Relaxed structures: amorphous SiO2/HfO2 with an oxide layer of 75% Sn and 25% Ta

Each slab has the added oxide between SiO2 below and HfO2 above. Learned potentials melted, quenched and relaxed it. DFT then relaxed only its middle, for up to 12 steps.

A slab (Hf24O113Si24Sn6Ta2), relaxed in r2SCAN:
169
Lattice="10.5 0 0 0 10.5 0 0 0 30" pbc="T T F"
O 8.393 4.509 5.427
O 8.244 7.063 5.417
O 7.973 9.884 5.501
O 0.347 5.81 5.638
O 7.394 2.097 5.769
O 5.726 4.216 5.902
O 3.001 4.612 5.931
Si 9.213 5.822 5.953
O 9.852 1.128 6.105
Si 7.237 3.66 6.205
Si 8.248 0.815 6.277
O 0.649 3.451 6.348
Si 8.273 8.459 6.258
Si 1.443 4.853 6.441
O 4.195 2.248 6.538
Si 4.308 3.884 6.625
O 9.821 8.393 6.695
Si 0.405 1.994 6.985
O 1.873 1.411 7.236
O 1.326 9.439 7.505
Si 3.43 1.327 7.626
O 9.158 5.789 7.58
O 7.431 8.527 7.674
O 3.8 10.243 7.73
O 7.784 0.582 7.831
O 7.485 3.846 7.818
O 1.698 5.361 7.972
Si 0.031 8.687 8.098
O 4.382 4.26 8.229
O 3.086 7.684 8.292
O 10.147 2.132 8.381
Si 2.68 9.255 8.353
Si 8.338 4.94 8.676
Si 7.905 9.722 8.712
Si 1.965 6.646 8.911
O 0.535 7.417 8.968
O 9.495 9.501 9.042
O 3.798 1.893 9.098
Si 4.337 3.347 9.526
O 7.492 5.963 9.603
O 9.344 4.184 9.694
Si 10.001 2.723 9.866
O 2.131 9.642 9.861
O 6.878 9.777 9.939
O 5.656 3.406 10.449
O 3.136 4.022 10.364
O 2.425 6.429 10.486
O 0.931 2.804 10.61
O 4.425 8.681 10.767
O 9.117 1.823 10.891
Si 5.929 9.119 11.107
Si 7.619 6.407 11.171
Si 2.238 3.17 11.434
O 6.73 7.721 11.449
Sn 2.492 8.669 11.517
O 9.148 6.697 11.597
O 3.109 1.919 11.931
Si 5.811 4.137 11.908
Si 3.06 5.653 11.854
O 7.123 5.067 12.01
O 4.587 5.177 12.11
O 0.646 8.297 12.326
O 5.859 10.313 12.266
O 2.058 4.474 12.447
Si 9.461 1.85 12.486
O 0.324 0.966 12.747
O 3.087 7.075 12.717
Si 9.919 7.39 12.87
O 5.793 2.899 13.003
O 9.745 3.37 13.01
Sn 4.475 0.962 13.075
O 3.281 9.681 13.133
O 8.231 1.27 13.349
O 8.728 8.174 13.703
O 10.369 6.171 13.884
O 6.024 7.783 14.094
Sn 4.109 8.077 14.24
Sn 1.238 1.091 14.439
O 3.167 1.601 14.52
Sn 7.163 2.374 14.535
Hf 9.872 4.46 14.647
Si 7.505 8.005 14.767
O 7.862 4.189 14.943
O 5.584 1.218 15.013
O 3.47 6.535 15.27
O 0.175 2.472 15.386
O 1.304 9.893 15.388
O 7.771 6.66 15.684
O 7.447 9.287 15.731
O 3.927 9.386 15.729
O 2.834 3.825 15.948
O 5.42 3.991 15.945
O 8.038 1.712 16.321
Hf 4.129 2.28 16.306
Si 2.571 9.901 16.414
Ta 6.786 5.24 16.531
O 9.859 4.506 16.746
Ta 3.567 5.344 16.697
Hf 6.755 0.133 16.963
O 2.642 0.951 17.007
O 5.343 6.304 17.18
Sn 9.803 2.353 17.266
O 2.013 6.015 17.553
O 5.351 1.468 17.663
O 2.214 9.132 17.784
O 7.293 4.493 18.091
O 5.377 9.427 18.06
O 10.266 0.56 18.154
O 0.958 3.058 18.302
O 3.912 4.147 18.363
Hf 0.43 4.954 18.429
O 0.069 7.15 18.633
O 7.481 7.373 18.582
O 7.499 0.215 18.798
O 8.755 2.573 19.038
Hf 1.755 0.582 19.069
Hf 1.923 7.66 19.104
Hf 5.649 7.779 19.088
O 3.807 6.92 19.304
Hf 5.429 0.502 19.639
O 3.536 1.011 19.624
O 9.372 5.173 19.703
Hf 8.957 7.28 19.819
Hf 9.15 0.723 19.907
Hf 7.704 3.948 20.04
Hf 3.875 4.957 20.085
O 1.54 9.274 20.242
O 6.263 2.248 20.303
O 5.784 5.429 20.264
O 1.782 5.724 20.285
O 9.348 9.25 20.335
O 0.659 1.456 20.454
O 5.806 9.112 20.58
O 7.774 6.462 21.382
O 10.124 7.314 21.63
O 9.3 3.245 21.702
O 4.374 3.804 21.92
O 7.005 0.423 22.029
O 6.902 3.87 22.038
O 4.442 7.274 22.044
Hf 0.299 9.334 21.994
O 4.392 0.425 22.08
O 9.712 0.527 22.057
Hf 0.951 5.893 22.245
O 1.62 3.897 22.263
Hf 5.882 2.151 22.415
Hf 5.988 5.684 22.445
Hf 0.55 2.095 22.522
O 1.692 0.238 22.587
O 1.714 7.842 22.793
Hf 5.789 9.364 22.758
Hf 8.563 7.106 23.117
O 6.587 7.632 23.247
Hf 8.474 3.798 23.441
O 9.867 5.53 23.453
Hf 8.342 0.484 23.594
Hf 3.168 3.9 23.565
O 9.302 9.005 23.556
Hf 3.267 0.62 23.726
Hf 3.408 7.247 23.702
O 7.236 2.236 23.924
O 7.437 5.472 23.943
O 4.515 2.221 23.956
O 4.593 5.512 23.965
O 2.139 5.655 24.006
O 2.037 2.23 24.128
O 9.711 2.154 24.075
O 3.969 9.201 24.151
O 6.726 10.041 24.333

A slab (Hf24O113Si24Sn6Ta2), relaxed in r2SCAN:
169
Lattice="10.5 0 0 0 10.5 0 0 0 29" pbc="T T F"
O 4.413 2.258 5.012
O 3.94 5.146 5.062
O 2.058 3.404 5.201
O 4.41 7.723 5.316
O 5.436 10.142 5.403
O 2.868 0.084 5.472
Si 3.628 3.621 5.546
O 1.858 6.798 5.471
O 9.622 7.086 5.52
O 0.536 1.276 5.709
O 7.02 7.79 5.678
Si 4.308 0.776 5.76
Si 3.434 6.524 5.798
O 0.703 9.109 5.89
O 10.113 3.799 6.041
Si 5.616 8.594 5.967
Si 0.883 2.815 6.13
Si 0.564 7.515 6.148
O 7.891 5.193 6.15
Si 1.424 10.497 6.209
Si 8.194 6.815 6.271
Si 8.693 3.921 6.815
O 8.135 2.381 6.862
O 3.928 3.719 7.134
O 4.317 1.161 7.352
O 3.536 6.479 7.408
O 1.507 2.741 7.646
O 5.439 8.671 7.584
O 0.491 7.145 7.744
O 1.609 0.13 7.831
O 6.822 0.281 7.88
O 8.406 7.182 7.852
Si 7.302 1.797 8.146
Si 4.563 2.6 8.089
O 6.127 2.892 8.187
O 8.848 4.271 8.375
Si 1.221 1.483 8.633
Si 6.03 9.64 8.734
O 10.102 1.44 8.781
Si 9.74 7.282 8.79
Si 3.745 6.312 9.003
O 5.297 5.901 9.425
O 3.947 2.61 9.545
O 9.782 8.701 9.54
O 3.464 7.794 9.64
O 7.781 1.903 9.658
O 2.804 5.199 9.697
O 7.235 9.145 9.777
O 4.962 10.216 9.84
Si 8.958 4.568 9.937
O 9.691 6.072 9.957
Si 9.288 1.744 10.144
O 1.636 1.599 10.177
O 7.457 4.656 10.462
Si 8.652 9.354 10.533
O 9.688 3.272 10.671
Si 6.129 5.49 10.747
O 1.339 7.371 10.937
O 9.237 0.33 10.963
Sn 3.216 3.73 10.965
Si 2.732 8.162 11.034
O 2.483 9.789 11.206
Si 2.074 0.824 11.549
O 5.141 4.382 11.616
Sn 4.956 0.286 11.744
O 6.486 6.675 11.736
O 3.443 1.677 11.845
O 8.727 8.424 11.867
O 6.646 1.147 12.089
Sn 10.4 7.239 12.19
O 3.683 7.623 12.225
O 2.252 4.267 12.545
O 0.931 1.119 12.61
O 9.194 5.927 12.886
Si 5.352 4.325 13.325
Sn 7.613 7.113 13.391
O 4.162 10.225 13.424
Si 4.626 7.389 13.514
O 0.741 8.451 13.469
O 6.832 3.788 13.614
O 5.949 8.39 13.579
O 9.127 1.805 13.747
O 4.988 5.828 13.719
Sn 7.196 1.857 13.839
Si 0.199 1.621 13.995
O 4.262 3.359 13.963
O 0.901 2.958 14.549
Ta 2.5 4.008 14.581
O 8.814 8.314 14.599
O 3.95 7.815 14.91
O 0.466 0.405 15.034
O 6.23 0.826 15.13
O 2.342 5.749 15.101
Ta 0.03 9.07 15.124
O 7.141 6.516 15.2
Hf 4.956 9.736 15.212
O 1.097 8.062 16.207
O 3.057 3.458 16.315
Hf 7.871 7.773 16.535
Hf 2.84 7.211 16.585
O 6.269 9.046 16.649
O 3.45 9.469 16.563
O 9.367 9.26 16.706
O 4.341 6.224 17.718
O 8.439 6.276 17.659
O 1.716 5.744 17.82
Hf 3.309 4.381 18.046
O 4.723 0.771 18.134
O 8.085 0.801 18.189
O 1.163 0.196 18.331
Hf 3.088 9.914 18.467
Sn 6.428 10.101 18.488
O 2.658 7.987 18.733
Hf 9.64 9.719 18.653
O 4.984 3.678 18.85
O 7.838 8.692 18.775
O 10.146 2.848 19.205
O 2.617 2.939 19.279
O 7.639 3.842 19.304
O 0.043 8.195 19.338
O 4.934 8.936 19.265
Hf 8.147 5.694 19.45
Hf 1.157 6.631 19.566
Hf 4.608 7.006 19.631
Hf 1.095 1.709 19.712
Hf 4.577 2.027 19.735
Hf 8.361 2.108 19.695
O 3.004 0.584 20.217
O 6.398 0.919 20.171
O 10.013 5.637 20.215
O 3.015 5.808 20.196
O 6.31 6.126 20.156
O 9.85 0.523 20.258
O 4.677 1.848 21.85
O 8.178 1.848 21.85
O 1.176 1.85 21.852
O 1.176 7.101 21.86
O 4.676 7.099 21.854
O 8.181 7.098 21.857
O 8.18 4.573 22.05
O 1.179 9.823 22.049
O 4.679 9.822 22.047
O 8.183 9.821 22.049
O 1.179 4.575 22.052
O 4.677 4.574 22.05
Hf 2.929 0.438 22.335
Hf 6.431 0.436 22.334
Hf 9.93 0.438 22.336
Hf 2.928 5.689 22.343
Hf 6.43 5.687 22.341
Hf 9.929 5.689 22.344
Hf 1.178 3.101 23.438
Hf 4.678 3.099 23.436
Hf 8.179 3.099 23.436
Hf 1.179 8.354 23.442
Hf 4.679 8.352 23.438
Hf 8.181 8.351 23.44
O 2.931 1.807 23.805
O 6.429 1.807 23.804
O 9.926 1.805 23.809
O 2.934 7.058 23.814
O 6.426 7.059 23.809
O 9.927 7.056 23.818
O 2.927 4.247 23.866
O 6.429 4.247 23.863
O 9.929 4.246 23.866
O 2.928 9.5 23.862
O 6.431 9.499 23.861
O 9.931 9.498 23.865

A slab (Hf24O113Si24Sn6Ta2), relaxed in r2SCAN:
169
Lattice="10.5 0 0 0 10.5 0 0 0 30" pbc="T T F"
O 0.461 9.756 5.462
O 0.655 1.933 5.567
O 9.621 7.134 5.657
O 3.019 0.403 5.894
O 9.746 4.379 5.961
Si 1.363 0.512 6.071
O 8.379 9.39 6.145
Si 9.87 8.713 6.155
Si 10.28 2.947 6.552
Si 9.252 5.818 6.604
O 5.738 10.232 6.574
O 7.651 5.815 7.01
O 3.642 8.702 7.012
Si 4.124 10.233 6.952
O 8.962 2.128 7.09
O 4.944 6.432 7.088
Si 7.14 9.61 7.202
O 2.16 6.698 7.551
O 0.056 8.493 7.608
O 1.25 0.537 7.687
Si 3.674 7.267 7.723
Si 6.43 6.566 7.803
O 0.745 3.134 7.867
O 6.796 8.162 7.866
O 10.139 5.967 7.961
Si 0.728 7.141 8.203
O 7.773 0.113 8.316
O 4.055 0.388 8.445
Si 8.644 1.46 8.542
Si 0.999 1.764 8.724
O 6.143 5.999 9.324
O 3.961 7.389 9.318
O 10.051 1.365 9.365
O 7.62 2.309 9.477
O 2.301 1.969 9.64
Si 3.764 1.262 9.783
O 0.86 7.28 9.833
O 5.023 2.272 9.97
Si 5.284 7.09 10.207
O 6.289 8.319 10.427
Si 6.489 1.843 10.542
O 6.437 0.277 10.913
O 3.677 0.441 11.164
O 8.61 9.429 11.256
Si 0.604 7.033 11.401
Si 6.988 9.356 11.424
O 4.721 6.662 11.628
O 9.917 5.968 11.725
O 0.024 0.648 12.018
O 6.845 2.485 11.964
O 0.287 8.45 12.204
O 6.622 5.067 12.286
O 1.857 6.435 12.28
Si 9.774 9.747 12.327
O 1.226 3.131 12.422
O 2.942 8.968 12.514
Si 3.357 0.012 12.672
O 4.114 4.429 12.771
Si 5.169 5.624 12.763
Si 7.236 3.704 12.885
O 6.679 8.884 12.938
Si 0.812 1.689 13.018
O 8.828 3.923 12.981
Si 9.536 5.355 13.187
O 2.172 0.864 13.388
Sn 2.272 4.521 13.448
O 4.555 0.108 13.769
O 9.182 9.825 13.83
Sn 2.217 7.812 13.86
O 8.655 6.416 14.006
O 5.488 6.446 14.149
O 0.351 5.126 14.177
O 10.358 1.801 14.323
Sn 7.094 7.528 14.299
O 6.613 3.454 14.368
O 2.875 6.127 14.675
O 2.737 3.369 14.954
O 7.195 0.649 15.218
O 0.759 7.879 15.216
Si 8.416 10.081 15.246
O 3.601 8.497 15.307
O 7.867 8.623 15.707
Ta 4.319 10.331 15.658
Si 10.004 1.824 15.898
Ta 6.747 2.481 15.945
Sn 0.439 6.122 16.022
O 4.842 1.701 16.08
O 8.64 2.655 16.19
O 9.517 0.243 16.329
O 2.664 0.275 16.487
Hf 2.759 2.382 16.544
Sn 3.652 6.87 16.589
O 0.767 2.398 16.66
O 9.351 5.337 16.738
O 5.48 9.625 16.888
O 2.12 5.542 17.001
O 5.436 6.295 16.98
O 6.242 3.689 17.229
O 3.264 8.209 18.16
O 3.111 3.231 18.296
O 7.348 1.193 18.497
O 0.344 9.015 18.522
Hf 5.926 5.154 18.632
O 7.535 6.47 18.596
O 3.947 0.655 18.747
O 0.563 0.932 18.73
Sn 9.231 5.301 18.733
O 0.462 6.401 18.666
O 7.602 9.171 18.66
Hf 2.157 10.044 18.77
Hf 5.856 10.268 18.761
Hf 9.273 10.285 18.924
O 3.926 5.738 18.989
O 0.149 3.886 19.149
Hf 2.026 4.933 19.087
O 7.85 4.052 19.38
O 5.464 3.468 19.909
O 5.51 8.754 20.032
Hf 3.857 2.266 20.082
Hf 7.229 2.371 20.144
Hf 3.896 7.457 20.099
Hf 7.434 7.73 20.147
Hf 0.596 2.266 20.211
Hf 0.427 7.751 20.181
O 2.241 8.822 20.364
O 9.155 1.298 20.5
O 9.244 8.97 20.491
O 2.198 0.949 20.6
O 5.695 0.999 20.604
O 2.249 3.511 20.572
O 2.094 6.302 20.642
O 5.792 6.323 20.579
O 9.2 6.358 20.596
O 0.431 2.201 22.276
O 3.929 2.202 22.273
O 7.43 2.203 22.273
O 0.434 7.453 22.269
O 3.932 7.452 22.271
O 7.434 7.454 22.27
O 0.428 4.925 22.47
O 3.932 4.926 22.469
O 7.429 4.925 22.468
O 0.431 10.174 22.47
O 3.931 10.175 22.466
O 7.433 10.177 22.468
Hf 2.18 0.789 22.757
Hf 5.682 0.79 22.755
Hf 9.183 0.79 22.759
Hf 2.18 6.039 22.753
Hf 5.681 6.041 22.755
Hf 9.179 6.039 22.756
Hf 0.43 3.453 23.86
Hf 3.93 3.453 23.858
Hf 7.428 3.453 23.858
Hf 0.431 8.701 23.857
Hf 3.931 8.703 23.855
Hf 7.432 8.704 23.855
O 2.181 2.157 24.23
O 5.68 2.157 24.228
O 9.182 2.158 24.23
O 2.18 7.407 24.225
O 5.683 7.409 24.226
O 9.181 7.408 24.227
O 2.18 4.599 24.281
O 5.68 4.599 24.282
O 9.177 4.599 24.284
O 2.181 9.848 24.283
O 5.68 9.849 24.28
O 9.18 9.85 24.285

A slab (Hf24O113Si24Sn6Ta2), relaxed in r2SCAN:
169
Lattice="10.5 0 0 0 10.5 0 0 0 29" pbc="T T F"
O 3.448 8.718 5.048
O 0.634 7.739 5.202
O 6.03 9.548 5.177
O 8.596 8.468 5.536
O 4.009 0.845 5.644
O 7.993 0.663 5.809
Si 2.166 7.961 5.773
Si 4.506 9.771 5.759
O 9.42 3.087 5.927
O 9.349 5.873 6.019
O 2.666 6.396 6
Si 7.485 9.611 5.95
O 3.148 3.468 6.111
Si 9.773 7.464 6.092
O 10.472 0.589 6.193
Si 9.185 1.55 6.487
Si 3.411 1.947 6.706
Si 9.834 4.478 6.733
Si 2.521 4.906 6.708
O 0.948 4.583 6.882
O 1.863 9.152 6.888
Si 1.078 0.036 7.249
O 2.069 1.305 7.365
O 4.611 9.432 7.357
O 7.209 9.273 7.513
O 10.144 7.732 7.669
O 4.399 2.02 8.004
O 8.902 1.745 8.087
O 3.348 5.159 8.065
O 9.188 4.302 8.221
Si 5.838 8.989 8.311
O 0.243 10.16 8.589
O 5.93 4.446 8.743
O 5.655 7.423 8.7
O 6.599 1.793 8.932
Si 9.945 8.808 8.945
Si 5.425 2.857 9.024
Si 9.422 2.945 9.115
O 0.512 2.853 9.345
Si 5.882 5.944 9.522
O 8.555 9.394 9.52
Si 3.09 5.423 9.668
O 5.746 9.847 9.678
Sn 7.813 0.679 9.94
O 2.137 6.678 9.92
O 0.138 8.144 10.218
O 2.513 4.093 10.341
O 2.595 9.284 10.267
O 4.503 5.808 10.357
O 8.696 2.425 10.453
O 7.151 6.089 10.539
O 4.847 2.879 10.558
Si 1.659 8.002 10.704
Si 1.222 3.217 10.756
Sn 4.313 9.775 11.032
O 1.623 1.809 11.493
O 7.362 0.009 11.701
O 0.3 4.064 11.722
O 4.85 0.78 12.088
Si 4.815 2.391 12.097
Si 7.616 6.331 12.107
O 8.12 7.899 12.237
O 4.471 8.294 12.234
O 1.556 7.849 12.302
Si 7.83 9.407 12.743
O 8.66 5.337 12.768
Si 2.136 1.734 13.034
O 3.476 2.682 13.002
O 5.964 3.151 12.97
O 6.227 6.137 12.993
O 2.353 0.152 13.386
Sn 10.035 4.107 13.534
O 9.015 2.401 13.563
O 9.009 10.135 13.622
O 6.517 9.174 13.761
Hf 5.05 7.501 13.883
Sn 1.747 8.878 13.912
O 1.162 2.425 14.13
O 1.006 5.387 14.097
Si 8.87 1.084 14.453
Ta 5.79 4.347 14.464
O 4.296 5.552 14.479
O 3.148 7.737 14.708
O 7.305 1.01 14.976
O 0.244 8.589 15.109
O 7.178 5.243 15.295
Hf 2.367 5.658 15.33
Ta 6.526 9.912 15.617
O 9.879 4 15.727
O 6.063 7.837 15.731
O 9.847 0.986 15.766
O 5.133 3.455 15.904
Hf 1.135 2.234 16.193
O 4.879 10.369 16.174
O 2.488 3.9 16.352
O 9.376 6.667 16.441
O 2.459 0.866 16.512
Si 0.163 7.773 16.503
O 1.516 6.893 16.686
Sn 7.105 6.568 16.839
Si 9.495 4.996 16.942
O 7.817 9.584 16.905
O 8.052 4.952 17.743
O 5.376 5.646 17.697
O 10.483 8.837 17.739
Hf 4.205 3.609 17.784
Hf 3.844 0.349 17.935
Hf 9.116 0.4 17.903
O 7.954 1.886 17.935
O 0.208 1.773 17.96
O 5.256 1.819 18.011
O 0.182 4.958 17.983
O 4.721 8.785 18.272
O 2.908 2.32 18.678
Sn 4.049 6.913 18.65
O 7.336 7.329 18.677
O 3.06 5.117 18.756
O 2.323 10.302 19.208
Hf 6.71 1.828 19.482
O 2.341 7.395 19.468
O 7.747 10.391 19.464
Hf 1.273 1.729 19.619
Hf 6.862 5.082 19.621
Hf 1.182 5.438 19.573
Hf 0.949 8.837 19.579
Hf 6.377 8.932 19.594
O 5.33 3.753 19.699
O 5.236 0.143 20.032
O 10.384 0.107 19.997
O 7.812 3.51 20.061
O 0.527 3.567 20.138
O 10.453 7.039 20.09
O 5.328 6.989 20.165
O 1.198 1.833 21.712
O 6.448 1.823 21.713
O 1.201 5.322 21.707
O 6.45 5.325 21.71
O 1.2 8.825 21.712
O 6.451 8.819 21.713
O 3.923 1.823 21.906
O 9.171 1.828 21.904
O 3.925 5.323 21.903
O 9.174 5.325 21.9
O 3.925 8.822 21.904
O 9.176 8.828 21.906
Hf 5.039 0.072 22.197
Hf 10.289 0.079 22.196
Hf 5.04 3.574 22.196
Hf 10.292 3.577 22.194
Hf 5.043 7.072 22.197
Hf 10.292 7.074 22.191
Hf 2.455 1.824 23.295
Hf 7.705 1.825 23.297
Hf 2.456 5.322 23.292
Hf 7.708 5.323 23.294
Hf 2.456 8.821 23.294
Hf 7.706 8.823 23.295
O 1.162 0.08 23.666
O 3.602 0.071 23.719
O 6.412 0.074 23.666
O 8.853 0.076 23.722
O 1.163 3.58 23.669
O 3.605 3.573 23.72
O 6.414 3.577 23.666
O 8.855 3.575 23.719
O 1.164 7.074 23.663
O 3.605 7.072 23.72
O 6.415 7.074 23.67
O 8.856 7.073 23.716

A slab (Hf24O113Si24Sn6Ta2), relaxed in r2SCAN:
169
Lattice="10.5 0 0 0 10.5 0 0 0 29" pbc="T T F"
O 6.463 9.793 5.142
O 0.962 0.732 5.196
O 8.982 10.395 5.203
O 3.79 0.089 5.424
O 9.45 2.54 5.444
O 8.366 7.775 5.38
O 7.145 3.904 5.523
Si 7.912 9.303 5.721
Si 9.97 1.032 5.803
O 9.337 5.275 5.753
O 4.889 5.607 5.826
O 4.597 8.189 5.87
Si 5.062 9.721 5.98
Si 2.286 0.317 6.06
O 4.737 3.018 6.066
Si 8.681 3.822 6.091
Si 5.747 4.28 6.258
Si 9.066 6.73 6.435
Si 4.341 6.861 6.731
O 0.046 7.358 6.765
O 1.889 9.407 6.771
O 2.49 1.681 6.933
O 2.732 6.909 7.076
Si 3.699 2.698 7.256
Si 1.471 7.931 7.329
O 9.979 0.842 7.419
O 7.829 9.237 7.355
O 5.452 10.163 7.519
O 8.748 3.639 7.711
O 8.011 6.479 7.695
O 3.157 4.156 7.796
O 6.177 4.528 7.809
O 5.326 6.929 8.041
O 0.675 4.201 8.435
Si 6.609 5.971 8.415
Si 6.807 9.943 8.409
O 4.516 2.015 8.475
O 7.718 0.695 8.921
Si 9.365 0.815 8.908
O 1.236 8.154 8.914
Si 9.751 3.672 8.974
Si 2.222 4.155 9.177
O 9.743 2.19 9.615
Si 5.103 3.11 9.586
O 6.508 8.954 9.655
O 10.113 10.133 9.717
O 1.91 2.696 9.913
O 6.751 5.822 10.003
O 4.01 4.066 10.103
O 8.942 4.489 10.135
O 2.048 5.531 10.073
Si 0.854 9.14 10.124
O 6.535 3.227 10.319
O 2.213 9.899 10.583
Si 7.464 4.571 10.771
O 4.906 10.364 11.079
Si 6.083 9.233 11.213
O 0.173 8.307 11.343
Si 1.902 2.445 11.509
Si 1.765 5.366 11.636
Si 3.364 10.373 11.655
O 3.107 1.453 11.9
O 0.146 5.596 11.879
O 7.473 9.756 11.929
O 0.503 1.921 12.146
O 5.469 8.018 12.076
O 2.082 3.889 12.187
O 7.601 4.91 12.367
Sn 9.195 8.981 12.412
O 2.532 6.298 12.698
O 3.283 9.502 12.999
Ta 9.67 5.592 13.449
O 4.595 4.039 13.486
O 8.784 7.373 13.478
O 10.07 10.304 13.498
O 9.822 3.705 13.868
Sn 4.532 8.191 13.868
Ta 0.063 1.555 13.975
Sn 6.233 5.001 14.054
Si 2.248 6.038 14.316
O 1.786 1.046 14.398
O 6.173 6.971 14.424
O 0.616 6.214 14.46
O 8.579 1.453 14.687
O 6.892 3.34 14.823
O 2.476 4.54 14.925
O 3.2 7.163 14.923
Si 3.954 3.831 14.991
O 8.411 5.518 15.146
O 4.402 9.516 15.449
O 4.012 2.303 15.621
Hf 8.65 3.429 15.575
Sn 3.07 0.493 15.783
O 4.904 4.93 15.801
Sn 7.985 7.421 15.777
O 9.481 8.953 15.819
O 6.86 9.126 15.81
O 0.019 2.279 15.902
Sn 8.26 0.048 16.006
O 1.693 0.005 17.183
O 6.544 7.002 17.245
O 6.898 0.888 17.261
Hf 5.365 8.938 17.366
O 8.91 3.541 17.547
O 4.234 0.326 17.598
O 9.033 7.31 17.578
O 9.405 0.324 17.713
O 6.407 3.834 17.675
O 4.121 7.389 17.681
O 3.922 3.709 17.812
Hf 5.081 5.474 17.835
O 1.28 7.305 17.765
Hf -0.001 8.789 17.879
Hf 5.319 2.151 17.996
Hf 0.026 2.322 17.954
O 1.015 4.025 18.167
O 6.707 9.164 18.852
Hf 2.675 0.203 19.132
Hf 2.663 7.486 19.131
Hf 7.891 0.384 19.178
Hf 2.564 3.644 19.23
Hf 7.772 3.909 19.211
Hf 7.799 7.195 19.153
O 1.464 1.815 19.284
O 6.43 5.628 19.401
O 1.365 9.186 19.418
O 6.634 2.018 19.508
O 3.55 5.575 19.521
O 3.96 1.968 19.632
O 9.193 2.101 19.628
O 9.162 8.981 19.589
O 3.946 9.08 19.602
O 8.983 5.543 19.672
O 2.71 0.297 21.302
O 7.963 0.303 21.288
O 2.711 3.787 21.308
O 7.964 3.799 21.288
O 2.713 7.285 21.301
O 7.966 7.297 21.285
O 5.234 0.299 21.485
O 10.488 0.299 21.497
O 5.236 3.797 21.491
O 10.489 3.797 21.5
O 5.237 7.295 21.481
O 10.492 7.3 21.492
Hf 4.116 2.047 21.787
Hf 9.373 2.049 21.779
Hf 4.119 5.545 21.786
Hf 9.374 5.549 21.776
Hf 4.12 9.045 21.779
Hf 9.375 9.049 21.776
Hf 1.456 0.295 22.888
Hf 6.704 0.3 22.87
Hf 1.454 3.794 22.892
Hf 6.708 3.799 22.873
Hf 1.456 7.294 22.886
Hf 6.707 7.298 22.867
O 7.995 2.053 23.245
O 7.996 5.553 23.239
O 2.748 9.04 23.249
O 7.995 9.05 23.237
O 0.304 2.046 23.317
O 2.747 2.039 23.266
O 5.556 2.049 23.307
O 0.303 5.549 23.313
O 2.746 5.544 23.261
O 5.556 5.552 23.307
O 0.305 9.047 23.314
O 5.556 9.049 23.3
